Computed properties of Au2ZnCl4 (I-42m)

Au2ZnCl4 was derived from Cu2ZnCl4 (I-42m; itself a constructed crystal) by replacing Cu by Au.

Method
Our DFT code relaxed the cell in PBEsol, with our DFT code's soft PAW datasets, plane waves to 420 eV, Gaussian smearing of 0.02 eV. A copy was also relaxed with the hybrid HSE06 (VASP), the hybrid HISS+SOC (our DFT code) and the machine-learned potential PET-OMat-S.

Computing times, on virtual CPUs of a shared AMD EPYC server
Method | k-points | One run
PBEsol (our DFT code) | 6×6×6 | 28 s on 1 CPU
HSE06 (VASP) | 3×3×3 | not given
HISS+SOC (our DFT code) | 3×3×3 | 2.7 min on 2 CPUs
PET-OMat-S | n/a | under 1 s on 1 CPU
One run is the wall time to compute the 7-atom cell from scratch, at fixed geometry with those k-points, plus any analysis of its bands, orbitals and charges, which differs between methods. Semilocal runs correct the energies, forces and stresses of HSE06 (VASP) and HISS+SOC (our DFT code) for a coarse k-mesh, and a single run's time leaves them out.

The cell's proportions changed by 27% as it relaxed. A machine-learned potential finds that this structure, once disturbed, distorts and gains at least 142 meV per atom. HISS is a doubly range-separated hybrid on PBE, with exact exchange only at middle range. The HSE06 k-mesh is coarse, which can put its gap about 0.05 eV off.

Structure
Tetragonal, I-42m (No. 121), with a = 6.203 Å, c = 9.548 Å
Cl 8i (0.277, 0.277, 0.380)
Au 4d (0, 1/2, 1/4)
Zn 2a (0, 0, 0)

Zn has 4 Cl at 2.27 Å; Au has 4 Cl at 2.53 Å.

Properties
Property | PBEsol | HSE06 | HISS+SOC | PET-OMat-S
Band gap (eV) | 0.90 | 2.37 | 2.63 | n/a
Formation energy (eV/atom) | −0.400 | −0.519 | n/a | −0.573
Volume per atom (Å³) | 26.24 | 28.40 | 27.97 | 28.87
Harmonic-mean electron mass (m_e) | 0.268 | 0.342 | 0.360 | n/a
Harmonic-mean hole mass (m_e) | n/a | 1.15 | 1.27 | n/a
Highest TO phonon at Γ (cm⁻¹) | 287 | 274 | 286 | 262

In PBEsol the valence edge is mainly Au d and Cl p. PBEsol+D3 in the program GPAW has no result, as its cell changes shape by over a third as it relaxes. Local-orbital optB88-vdW in the program CP2K has no result, as its cell changes shape by over a third as it relaxes.

Stability
At 0 K, PBEsol finds it unstable, with imaginary vibration at the zone centre (down to 45i cm⁻¹).